Relaxed structures: Cm B4C(010) on P4/nmm LaCuOSe(101)

3 cells of B4C(010) on 3 of LaCuOSe(101), with [102] along [10-1]; the film is strained by +2.4% and −1.6% in the plane and +0.2% along its normal. The learned potential PET-MAD placed the film on the substrate, for up to three pairs of terminations. DFT then relaxed up to 6 Å on each side of the interface, with the rest of the substrate held and the rest of the film rigid, and the same atoms of each slab alone.

The interface (216 B, 54 C, 30 Cu, 30 La, 30 O and 30 Se atoms), relaxed in r2SCAN+rVV10:
390
Lattice="0 9.6371 0 -12.1277 0 0 0 0 50.4" pbc="T T F"
Se -12.123 3.301 7.357
Se -8.081 3.301 7.357
Se -4.038 3.301 7.357
O -8.086 6.851 7.974
O -4.044 6.851 7.974
O -0.001 6.851 7.974
Cu -10.103 2.529 8.302
Cu -6.061 2.529 8.302
Cu -2.018 2.529 8.302
La -10.114 5.767 8.4
La -6.072 5.767 8.4
La -2.029 5.767 8.4
La -8.087 8.778 9.271
La -4.045 8.778 9.271
La -0.002 8.778 9.271
O -10.107 7.721 9.739
O -6.065 7.721 9.739
O -2.022 7.721 9.739
Cu -12.123 2.937 9.842
Cu -8.08 2.937 9.842
Cu -4.037 2.937 9.842
Se -10.101 1.472 10.465
Se -6.058 1.472 10.465
Se -2.016 1.472 10.465
Se -8.085 5.095 10.999
Se -4.042 5.095 10.999
Se 0 5.095 10.999
Cu -10.108 3.709 11.591
Cu -6.065 3.709 11.591
Cu -2.023 3.709 11.591
O -8.085 8.502 11.592
O -4.043 8.502 11.592
O 0 8.502 11.592
La -10.107 7.404 12.139
La -6.065 7.404 12.139
La -2.022 7.404 12.139
La -8.085 0.853 12.921
La -4.043 0.853 12.921
La 0 0.853 12.921
Cu -8.085 4.55 13.44
Cu -4.043 4.55 13.44
Cu 0 4.55 13.44
O -10.106 9.368 13.44
O -6.064 9.368 13.44
O -2.021 9.368 13.44
Se -10.106 3.215 14.056
Se -6.064 3.215 14.056
Se -2.021 3.215 14.056
Se -8.085 6.732 14.658
Se -4.043 6.732 14.658
Se 0 6.732 14.658
O -8.085 0.579 15.274
O -4.043 0.579 15.274
O 0 0.579 15.274
Cu -10.106 5.398 15.274
Cu -6.064 5.398 15.274
Cu -2.021 5.398 15.274
La -10.106 9.095 15.793
La -6.064 9.095 15.793
La -2.021 9.095 15.793
La -8.085 2.549 16.591
La -4.043 2.549 16.591
La 0 2.549 16.591
O -10.106 1.427 17.109
O -6.064 1.427 17.109
O -2.021 1.427 17.109
Cu -8.085 6.246 17.109
Cu -4.043 6.246 17.109
Cu 0 6.246 17.109
Se -10.106 4.911 17.726
Se -6.064 4.911 17.726
Se -2.021 4.911 17.726
Se -8.085 8.428 18.327
Se -4.043 8.428 18.327
Se 0 8.428 18.327
O -8.085 2.275 18.944
O -4.043 2.275 18.944
O 0 2.275 18.944
Cu -10.106 7.093 18.944
Cu -6.064 7.093 18.944
Cu -2.021 7.093 18.944
La -10.106 1.153 19.462
La -6.064 1.153 19.462
La -2.021 1.153 19.462
La -12.126 4.194 20.325
La -8.089 4.22 20.307
La -4.017 4.194 20.309
Cu -4.006 7.942 20.749
O -10.086 3.12 20.842
Cu -12.109 7.947 20.755
Cu -8.138 7.898 20.76
O -6.071 3.128 20.878
O -2.011 3.12 20.885
Se -10.1 6.495 21.391
Se -6.079 6.466 21.385
Se -1.996 6.562 21.381
Se -8.072 0.582 21.833
Se -4.075 0.518 21.919
Se -0.007 0.567 21.897
Cu -6.061 8.753 22.091
Cu -10.204 8.791 22.26
Cu -1.977 8.856 22.288
O -4.049 3.897 22.741
O -12.08 3.934 22.79
O -8.071 3.925 22.83
La -10.096 2.713 23.18
La -6.036 2.85 23.189
La -1.987 2.851 23.299
La -3.943 5.993 23.901
Cu -8.115 9.226 23.936
La -0.057 5.965 24.021
La -8.142 5.895 24.162
O -2.019 4.967 24.383
Se -10.132 8.275 24.597
Se -5.993 8.422 24.551
O -10.21 4.711 24.719
Se -2.341 8.581 24.657
O -5.832 4.809 24.781
B -2.41 0.746 25.743
B -10.724 3.963 25.819
Cu -5.517 0.622 25.898
B -5.793 5.59 26.03
B -6.724 7.099 26.031
B -9.78 2.588 26.208
B -0.944 0.901 26.41
B -1.238 8.911 26.352
B -5.162 7.115 26.567
Cu -11.163 8.825 26.633
B -8.99 3.846 26.696
B -3.681 1.229 26.811
B -11.98 4.487 26.857
B -7.903 7.725 26.933
B -7.016 4.955 27.349
B -11.116 1.704 27.415
C -5.604 4.747 27.536
B -2.999 7.892 27.547
C -9.686 1.612 27.578
C -0.426 1.707 27.642
C -8.469 4.906 27.624
C -4.435 8.003 27.631
C -1.558 7.959 27.589
B -9.326 0.057 27.701
C -3.694 2.658 27.706
B -5.209 3.226 27.669
B -0.776 3.282 27.681
C -11.851 5.873 27.741
B -1.261 6.4 27.737
B -8.911 6.495 27.68
B -4.759 9.62 27.687
B -6.495 0.52 27.776
B -2.421 3.767 27.795
B -10.558 6.962 27.768
C -7.824 9.104 27.761
B -3.672 1.098 28.576
B -6.39 2.135 28.566
B -11.791 4.338 28.609
B -2.379 5.346 28.598
B -10.493 8.592 28.61
B -7.811 7.533 28.663
B -0.714 0.842 28.997
B -9.42 2.382 29.009
B -8.776 4.047 29.02
B -5.392 5.569 28.981
B -4.768 7.229 29.023
B -1.347 8.79 29.019
B -5.355 0.787 29.111
B -4.746 2.409 29.146
B -1.308 4.021 29.161
B -0.736 5.636 29.195
B -9.462 7.235 29.153
B -8.842 8.873 29.182
B -2.394 0.512 29.538
B -7.71 2.713 29.537
B -10.479 3.736 29.537
B -6.467 6.93 29.547
B -3.688 5.913 29.554
B -11.786 9.151 29.561
B -10.539 2.143 30.445
B -4.788 4.783 30.447
B -6.499 5.343 30.443
B -2.459 8.563 30.449
C -8.488 0.029 30.505
B -7.054 0.027 30.472
C -11.834 1.016 30.451
B -8.821 1.586 30.456
B -1.32 1.634 30.455
C -4.44 3.224 30.486
B -3.007 3.236 30.474
C -1.581 3.19 30.482
C -7.781 4.227 30.455
B -9.403 4.853 30.456
B -11.103 6.448 30.488
C -9.68 6.404 30.492
C -0.405 6.454 30.507
C -3.753 7.432 30.458
B -0.744 8.008 30.464
B -5.372 8.058 30.454
C -5.623 9.621 30.464
B -2.409 0.533 31.367
B -7.75 2.697 31.362
B -10.494 3.746 31.367
B -3.707 5.909 31.362
B -6.451 6.958 31.367
B -11.793 9.121 31.362
B -5.405 0.785 31.842
B -4.759 2.426 31.83
B -1.362 3.997 31.842
B -0.716 5.638 31.83
B -9.447 7.21 31.842
B -8.801 8.85 31.83
B -0.717 0.818 31.898
B -9.446 2.39 31.883
B -8.802 4.03 31.898
B -5.404 5.603 31.883
B -4.759 7.242 31.898
B -1.361 8.815 31.883
B -3.707 1.091 32.364
B -6.452 2.139 32.361
B -11.793 4.304 32.364
B -2.41 5.351 32.361
B -7.75 7.516 32.364
B -10.495 8.563 32.361
B -9.392 0.043 33.265
B -6.521 0.54 33.263
B -11.126 1.577 33.266
C -9.687 1.601 33.263
C -0.429 1.609 33.264
C -3.755 2.615 33.263
B -0.766 3.175 33.262
B -5.35 3.255 33.265
B -2.478 3.753 33.263
C -8.514 4.822 33.264
B -7.083 4.789 33.266
C -5.644 4.814 33.263
C -11.84 5.827 33.263
B -8.851 6.387 33.262
B -1.307 6.468 33.265
B -10.564 6.965 33.263
C -4.471 8.034 33.264
B -3.041 8.001 33.266
C -1.602 8.026 33.263
C -7.798 9.04 33.263
B -4.809 9.6 33.262
B -3.707 1.09 34.163
B -6.451 2.139 34.168
B -11.793 4.303 34.163
B -2.409 5.352 34.168
B -7.75 7.515 34.163
B -10.494 8.564 34.168
B -0.716 0.82 34.631
B -9.447 2.391 34.643
B -8.801 4.032 34.631
B -5.405 5.604 34.643
B -4.759 7.244 34.631
B -1.362 8.816 34.643
B -5.404 0.784 34.684
B -4.759 2.424 34.699
B -1.361 3.997 34.684
B -0.717 5.636 34.699
B -9.446 7.209 34.684
B -8.802 8.849 34.699
B -2.41 0.533 35.162
B -7.75 2.698 35.165
B -10.495 3.745 35.162
B -3.707 5.91 35.165
B -6.452 6.957 35.162
B -11.793 9.122 35.165
C -8.514 0.003 36.065
C -11.84 1.009 36.064
B -8.851 1.569 36.063
B -1.307 1.649 36.066
B -10.564 2.147 36.064
C -4.471 3.216 36.065
B -3.041 3.183 36.067
C -1.602 3.208 36.064
C -7.798 4.221 36.064
B -4.809 4.781 36.063
B -9.392 4.862 36.066
B -6.521 5.359 36.064
B -11.126 6.395 36.067
C -9.687 6.42 36.064
C -0.429 6.428 36.065
C -3.755 7.434 36.064
B -0.766 7.994 36.063
B -5.35 8.074 36.066
B -2.478 8.571 36.064
B -7.083 9.608 36.067
C -5.644 9.632 36.064
B -2.409 0.533 36.969
B -7.75 2.697 36.964
B -10.494 3.746 36.969
B -3.707 5.909 36.964
B -6.451 6.958 36.969
B -11.793 9.121 36.964
B -5.405 0.785 37.444
B -4.759 2.426 37.432
B -1.362 3.997 37.444
B -0.716 5.638 37.432
B -9.447 7.21 37.444
B -8.801 8.85 37.432
B -0.717 0.818 37.5
B -9.446 2.39 37.485
B -8.802 4.03 37.5
B -5.404 5.603 37.485
B -4.759 7.242 37.5
B -1.361 8.815 37.485
B -3.707 1.091 37.966
B -6.452 2.139 37.963
B -11.793 4.304 37.966
B -2.41 5.351 37.963
B -7.75 7.516 37.966
B -10.495 8.563 37.963
B -11.106 1.635 38.826
C -9.675 1.578 38.837
C -0.413 1.637 38.821
C -8.498 4.849 38.821
B -7.064 4.848 38.826
C -5.632 4.791 38.837
C -1.589 8.003 38.837
C -4.456 8.061 38.821
B -3.021 8.06 38.826
B -9.396 0.028 38.869
B -6.513 0.531 38.882
C -3.752 2.634 38.888
B -5.354 3.241 38.869
B -0.756 3.191 38.863
B -2.47 3.743 38.882
C -11.838 5.846 38.888
B -8.841 6.403 38.863
B -1.311 6.453 38.869
B -10.556 6.955 38.882
C -7.795 9.058 38.888
B -4.799 9.615 38.863
B -3.691 1.113 39.79
B -6.449 2.117 39.772
B -11.776 4.326 39.79
B -2.406 5.33 39.772
B -7.734 7.538 39.79
B -10.491 8.542 39.772
B -0.732 0.824 40.143
B -9.4 2.424 40.147
B -8.817 4.036 40.143
B -5.357 5.637 40.147
B -4.774 7.248 40.143
B -1.315 8.849 40.147
B -5.401 0.744 40.311
B -4.752 2.448 40.324
B -1.358 3.956 40.311
B -0.71 5.66 40.324
B -9.443 7.169 40.311
B -8.795 8.873 40.324
B -2.386 0.537 40.738
B -7.76 2.729 40.669
B -10.471 3.75 40.738
B -3.717 5.941 40.669
B -6.428 6.962 40.738
B -11.803 9.154 40.669
B -10.566 2.18 41.457
B -6.524 5.392 41.457
B -2.481 8.605 41.457
C -11.834 1.075 41.569
B -1.245 1.614 41.592
B -8.885 1.696 41.633
C -7.792 4.287 41.569
B -9.33 4.826 41.592
B -4.843 4.908 41.633
C -3.749 7.499 41.569
B -5.288 8.038 41.592
B -0.8 8.121 41.633
C -8.543 0.104 41.71
C -1.589 3.123 41.737
C -4.501 3.316 41.71
C -9.675 6.336 41.737
C -0.458 6.529 41.71
C -5.632 9.548 41.737
B -7.077 0.367 42.076
B -3.034 3.579 42.076
B -11.12 6.792 42.076
B -7.889 2.936 42.417
B -3.847 6.148 42.417
B -11.932 9.36 42.417
B -5.418 2.519 42.558
B -1.375 5.731 42.558
B -9.461 8.944 42.558
B -5.681 0.904 42.897
B -1.638 4.117 42.897
B -9.723 7.329 42.897
B -6.833 1.914 43.166
B -2.79 5.126 43.166
B -10.875 8.338 43.166

The strained slab of Cm B4C(010) alone (216 B and 54 C atoms), relaxed in r2SCAN+rVV10:
270
Lattice="0 9.6371 0 -12.1277 0 0 0 0 30.24" pbc="T T F"
B -2.726 0.345 6.529
B -10.811 3.557 6.529
B -6.768 6.77 6.529
B -9.671 2.593 6.897
B -5.629 5.805 6.897
B -1.586 9.018 6.897
B -1.42 1.07 7.154
B -9.505 4.283 7.154
B -5.463 7.495 7.154
B -3.682 1.413 7.393
B -11.767 4.625 7.393
B -7.724 7.838 7.393
B -11.093 2.027 7.546
B -7.051 5.239 7.546
B -3.008 8.451 7.546
C -9.63 1.59 8.03
C -0.401 1.765 8.019
C -5.588 4.803 8.03
C -8.486 4.977 8.019
C -1.545 8.015 8.03
C -4.443 8.189 8.019
B -4.76 0.193 8.137
B -0.718 3.405 8.137
B -8.803 6.618 8.137
B -9.272 0.087 8.192
C -3.661 2.788 8.214
B -5.229 3.299 8.192
C -11.747 6 8.214
B -1.187 6.512 8.192
C -7.704 9.213 8.214
B -6.43 0.679 8.28
B -2.387 3.892 8.28
B -10.472 7.104 8.28
B -3.654 1.196 9.135
B -6.351 2.237 9.064
B -11.74 4.408 9.135
B -2.308 5.45 9.064
B -7.697 7.621 9.135
B -10.393 8.662 9.064
B -0.633 0.921 9.437
B -8.719 4.133 9.437
B -4.676 7.345 9.437
B -9.373 2.434 9.458
B -5.33 5.646 9.459
B -1.288 8.859 9.458
B -5.294 0.909 9.632
B -1.251 4.122 9.632
B -9.336 7.334 9.632
B -4.694 2.517 9.657
B -0.652 5.73 9.657
B -8.737 8.942 9.657
B -2.326 0.589 10.005
B -7.662 2.808 9.992
B -10.411 3.802 10.004
B -3.619 6.02 9.993
B -6.369 7.014 10.005
B -11.704 9.233 9.993
B -6.98 0.116 10.949
C -5.555 0.055 10.939
C -11.761 1.101 10.898
B -8.757 1.673 10.914
B -1.244 1.714 10.904
B -10.471 2.219 10.901
B -2.938 3.328 10.949
C -1.512 3.268 10.939
C -7.719 4.314 10.898
B -9.329 4.926 10.904
B -4.714 4.885 10.914
B -6.428 5.432 10.901
B -11.023 6.54 10.949
C -9.597 6.48 10.939
C -3.676 7.526 10.898
B -5.286 8.139 10.904
B -0.672 8.098 10.914
B -2.385 8.644 10.901
C -8.41 0.122 10.968
C -4.368 3.335 10.968
C -0.325 6.547 10.968
B -2.337 0.619 11.822
B -7.678 2.783 11.817
B -10.422 3.832 11.822
B -3.636 5.995 11.817
B -6.379 7.044 11.822
B -11.721 9.207 11.817
B -5.333 0.871 12.297
B -9.374 2.476 12.338
B -4.687 2.512 12.285
B -1.29 4.083 12.297
B -5.332 5.689 12.338
B -0.644 5.724 12.285
B -9.376 7.296 12.297
B -8.73 8.936 12.285
B -1.289 8.901 12.338
B -0.645 0.904 12.353
B -8.73 4.116 12.353
B -4.687 7.329 12.353
B -3.636 1.177 12.819
B -6.38 2.225 12.816
B -11.721 4.39 12.819
B -2.338 5.437 12.816
B -7.678 7.602 12.819
B -10.423 8.649 12.816
B -4.737 0.049 13.717
B -9.321 0.129 13.72
B -6.449 0.626 13.718
B -11.054 1.663 13.721
C -9.615 1.688 13.719
C -0.357 1.696 13.719
C -3.683 2.701 13.718
B -5.278 3.341 13.72
B -0.694 3.261 13.717
B -2.407 3.839 13.718
C -8.442 4.908 13.719
B -7.011 4.875 13.721
C -5.572 4.9 13.719
C -11.769 5.913 13.718
B -8.779 6.473 13.717
B -1.235 6.554 13.72
B -10.492 7.051 13.718
C -4.4 8.12 13.719
B -2.969 8.087 13.721
C -1.53 8.112 13.719
C -7.726 9.126 13.718
B -3.636 1.176 14.618
B -6.379 2.225 14.623
B -11.721 4.389 14.618
B -2.337 5.438 14.623
B -7.678 7.601 14.618
B -10.422 8.65 14.623
B -5.332 0.87 15.139
B -0.644 0.905 15.086
B -9.376 2.477 15.098
B -8.73 4.118 15.086
B -1.289 4.082 15.139
B -5.333 5.69 15.098
B -9.374 7.295 15.139
B -4.687 7.33 15.086
B -1.29 8.902 15.098
B -4.687 2.51 15.154
B -0.645 5.722 15.154
B -8.73 8.935 15.154
B -2.338 0.619 15.617
B -7.678 2.784 15.62
B -10.423 3.831 15.617
B -3.636 5.996 15.62
B -6.38 7.043 15.617
B -11.721 9.208 15.62
C -8.442 0.089 16.521
B -7.011 0.056 16.522
C -5.572 0.081 16.52
C -11.769 1.095 16.52
B -8.779 1.655 16.518
B -1.235 1.735 16.521
B -10.492 2.233 16.52
C -4.4 3.302 16.521
B -2.969 3.269 16.522
C -1.53 3.294 16.52
C -7.726 4.307 16.52
B -9.321 4.947 16.521
B -4.737 4.867 16.518
B -6.449 5.445 16.52
B -11.054 6.481 16.522
C -9.615 6.506 16.52
C -0.357 6.514 16.521
C -3.683 7.52 16.52
B -0.694 8.08 16.518
B -5.278 8.16 16.521
B -2.407 8.657 16.52
B -2.337 0.619 17.424
B -7.678 2.783 17.42
B -10.422 3.832 17.424
B -3.636 5.995 17.42
B -6.379 7.044 17.424
B -11.721 9.207 17.42
B -5.333 0.871 17.899
B -9.374 2.476 17.94
B -4.687 2.512 17.887
B -1.29 4.083 17.899
B -5.332 5.689 17.94
B -0.644 5.724 17.887
B -9.376 7.296 17.899
B -8.73 8.936 17.887
B -1.289 8.901 17.94
B -0.645 0.904 17.956
B -8.73 4.116 17.956
B -4.687 7.329 17.956
B -3.636 1.177 18.421
B -6.38 2.225 18.418
B -11.721 4.39 18.421
B -2.338 5.437 18.418
B -7.678 7.602 18.421
B -10.423 8.649 18.418
B -9.325 0.114 19.325
B -4.727 0.064 19.318
B -6.441 0.617 19.337
B -11.034 1.721 19.281
C -9.603 1.664 19.292
C -0.341 1.722 19.276
C -3.681 2.72 19.343
B -5.282 3.327 19.325
B -0.684 3.276 19.318
B -2.399 3.829 19.337
C -8.427 4.935 19.276
B -6.992 4.934 19.281
C -5.56 4.877 19.292
C -11.766 5.932 19.343
B -8.77 6.489 19.318
B -1.24 6.539 19.325
B -10.484 7.042 19.337
C -4.384 8.147 19.276
B -2.949 8.146 19.281
C -1.518 8.089 19.292
C -7.723 9.144 19.343
B -3.619 1.2 20.245
B -6.377 2.203 20.228
B -11.704 4.412 20.245
B -2.334 5.415 20.228
B -7.662 7.624 20.245
B -10.419 8.628 20.228
B -0.66 0.91 20.599
B -9.328 2.51 20.602
B -8.745 4.122 20.599
B -5.285 5.723 20.602
B -4.703 7.335 20.599
B -1.243 8.935 20.602
B -5.329 0.83 20.767
B -4.681 2.534 20.779
B -1.286 4.042 20.767
B -0.638 5.746 20.779
B -9.372 7.255 20.767
B -8.723 8.959 20.779
B -7.688 2.815 21.124
B -3.646 6.027 21.124
B -11.731 9.24 21.124
B -2.314 0.623 21.194
B -10.399 3.836 21.194
B -6.357 7.048 21.194
B -10.494 2.266 21.912
B -6.452 5.478 21.912
B -2.409 8.691 21.912
C -11.762 1.161 22.024
B -1.173 1.7 22.047
C -7.72 4.373 22.024
B -9.258 4.912 22.047
C -3.677 7.585 22.024
B -5.216 8.124 22.047
B -8.813 1.782 22.088
B -4.771 4.994 22.088
B -0.728 8.207 22.088
C -8.471 0.19 22.166
C -1.518 3.209 22.192
C -4.429 3.402 22.166
C -9.603 6.422 22.192
C -0.386 6.615 22.166
C -5.56 9.634 22.192
B -7.005 0.453 22.531
B -2.963 3.665 22.531
B -11.048 6.878 22.531
B -7.818 3.022 22.873
B -3.775 6.234 22.873
B -11.86 9.446 22.873
B -5.346 2.605 23.013
B -1.304 5.817 23.013
B -9.389 9.03 23.013
B -5.609 0.99 23.352
B -1.567 4.203 23.352
B -9.652 7.415 23.352
B -6.761 2 23.622
B -2.719 5.212 23.622
B -10.804 8.425 23.622
